Relaxed structures: Fm-3m PbF2(111) on P-3m1 PtS2(0001)

3 cells of PbF2(111) on 4 of PtS2(0001), with [11-2] along [11-20]; the film is strained by −1.5% and −1.5% in the plane and +1.8% along its normal. The learned potential PET-MAD placed the film on the substrate, for up to three pairs of terminations. DFT then relaxed up to 6 Å on each side of the interface, with the rest of the substrate held and the rest of the film rigid, and the same atoms of each slab alone.

The interface (36 F, 18 Pb, 20 Pt and 40 S atoms), relaxed in r2SCAN+rVV10:
114
Lattice="7.1123 0 0 -3.5561 6.1594 0 0 0 57.6" pbc="T T F"
S 1.774 1.02 6.647
S 5.33 1.02 6.647
S -0.004 4.1 6.647
S 3.552 4.1 6.647
Pt 1.774 3.072 7.884
Pt 5.33 3.072 7.884
Pt -0.004 6.152 7.884
Pt 3.552 6.152 7.884
S -0.004 2.048 9.097
S 3.552 2.048 9.097
S -1.782 5.128 9.097
S 1.774 5.128 9.097
S 1.778 1.027 11.73
S 5.334 1.027 11.73
S 0 4.106 11.73
S 3.556 4.106 11.73
Pt 0 0 12.955
Pt 3.556 0 12.955
Pt -1.778 3.08 12.955
Pt 1.778 3.08 12.955
S 0 2.053 14.181
S 3.556 2.053 14.181
S -1.778 5.133 14.181
S 1.778 5.133 14.181
S 1.778 1.027 16.824
S 5.334 1.027 16.824
S 0 4.106 16.824
S 3.556 4.106 16.824
Pt 0 0 18.049
Pt 3.556 0 18.049
Pt -1.778 3.08 18.049
Pt 1.778 3.08 18.049
S 0 2.053 19.274
S 3.556 2.053 19.274
S -1.778 5.133 19.274
S 1.778 5.133 19.274
S 1.778 1.027 21.917
S 5.334 1.027 21.917
S 0 4.106 21.917
S 3.556 4.106 21.917
Pt 0 0 23.142
Pt 3.556 0 23.142
Pt -1.778 3.08 23.142
Pt 1.778 3.08 23.142
S 0 2.053 24.368
S 3.556 2.053 24.368
S -1.778 5.133 24.368
S 1.778 5.133 24.368
S 1.783 1.019 27.019
S 5.339 1.029 27.02
S 0.002 4.105 27.022
S 3.555 4.107 27.018
Pt -1.776 3.081 28.238
Pt 1.779 3.075 28.234
Pt -3.553 6.158 28.237
Pt 0.005 6.158 28.238
S 3.56 2.05 29.47
S -0.015 2.061 29.471
S -1.766 5.141 29.475
S 1.788 5.114 29.465
F 1.27 1.73 32.208
F 4.763 3.766 32.199
F 1.184 5.899 32.295
Pb 3.587 1.758 32.943
Pb 0.029 3.796 32.911
Pb 3.597 5.853 32.911
F 6.015 1.759 33.86
F 2.391 3.826 33.859
F -1.188 5.807 33.859
F 3.591 1.744 35.431
F 0.037 3.805 35.376
F 3.586 5.855 35.378
Pb 5.966 1.749 36.334
Pb 2.403 3.806 36.334
Pb -1.153 5.85 36.334
F 1.22 1.749 37.225
F 4.776 3.802 37.225
F 1.22 5.855 37.225
F 5.962 1.75 38.917
F 2.406 3.803 38.917
F -1.151 5.856 38.917
Pb 1.222 1.749 39.804
Pb 4.778 3.802 39.804
Pb 1.222 5.855 39.804
F 3.59 1.749 40.687
F 0.034 3.802 40.687
F 3.59 5.855 40.687
F 1.22 1.75 42.379
F 4.776 3.803 42.379
F 1.22 5.856 42.379
Pb 3.592 1.749 43.267
Pb 0.036 3.802 43.267
Pb 3.592 5.855 43.267
F 5.961 1.749 44.149
F 2.405 3.802 44.149
F -1.151 5.855 44.149
F 3.591 1.75 45.841
F 0.035 3.803 45.841
F 3.591 5.856 45.841
Pb 5.96 1.749 46.745
Pb 2.404 3.803 46.745
Pb -1.152 5.856 46.745
F 1.22 1.747 47.687
F 4.777 3.8 47.687
F 1.22 5.854 47.687
F 5.959 1.746 49.234
F 2.403 3.799 49.234
F -1.154 5.852 49.234
Pb 1.214 1.743 50.192
Pb 4.77 3.796 50.192
Pb 1.214 5.849 50.192
F 3.585 1.745 50.93
F 0.029 3.798 50.93
F 3.585 5.851 50.93

The strained slab of Fm-3m PbF2(111) alone (36 F and 18 Pb atoms), relaxed in r2SCAN+rVV10:
54
Lattice="7.1123 0 0 -3.5561 6.1594 0 0 0 32" pbc="T T F"
F 1.219 1.75 6.646
F 4.776 3.803 6.646
F 1.219 5.856 6.646
Pb 3.59 1.749 7.375
Pb 0.033 3.802 7.375
Pb 3.59 5.855 7.375
F 5.961 1.75 8.316
F 2.405 3.803 8.315
F -1.151 5.856 8.316
F 3.59 1.75 9.847
F 0.035 3.803 9.847
F 3.591 5.855 9.847
Pb 5.962 1.749 10.798
Pb 2.405 3.803 10.798
Pb -1.151 5.856 10.798
F 1.22 1.75 11.69
F 4.777 3.803 11.69
F 1.221 5.856 11.69
F 5.963 1.751 13.382
F 2.407 3.804 13.382
F -1.15 5.857 13.382
Pb 1.223 1.749 14.27
Pb 4.779 3.802 14.27
Pb 1.223 5.856 14.27
F 3.591 1.75 15.152
F 0.035 3.803 15.152
F 3.591 5.856 15.152
F 1.221 1.751 16.844
F 4.777 3.804 16.844
F 1.221 5.857 16.844
Pb 3.593 1.749 17.732
Pb 0.037 3.802 17.732
Pb 3.593 5.856 17.732
F 5.962 1.75 18.614
F 2.406 3.803 18.614
F -1.15 5.856 18.614
F 3.592 1.751 20.307
F 0.036 3.804 20.307
F 3.592 5.857 20.307
Pb 5.961 1.75 21.21
Pb 2.405 3.803 21.21
Pb -1.151 5.856 21.21
F 1.221 1.748 22.152
F 4.777 3.801 22.152
F 1.221 5.854 22.152
F 5.96 1.746 23.699
F 2.404 3.799 23.699
F -1.153 5.852 23.699
Pb 1.215 1.744 24.657
Pb 4.771 3.797 24.657
Pb 1.215 5.85 24.657
F 3.586 1.745 25.395
F 0.03 3.798 25.395
F 3.586 5.852 25.395
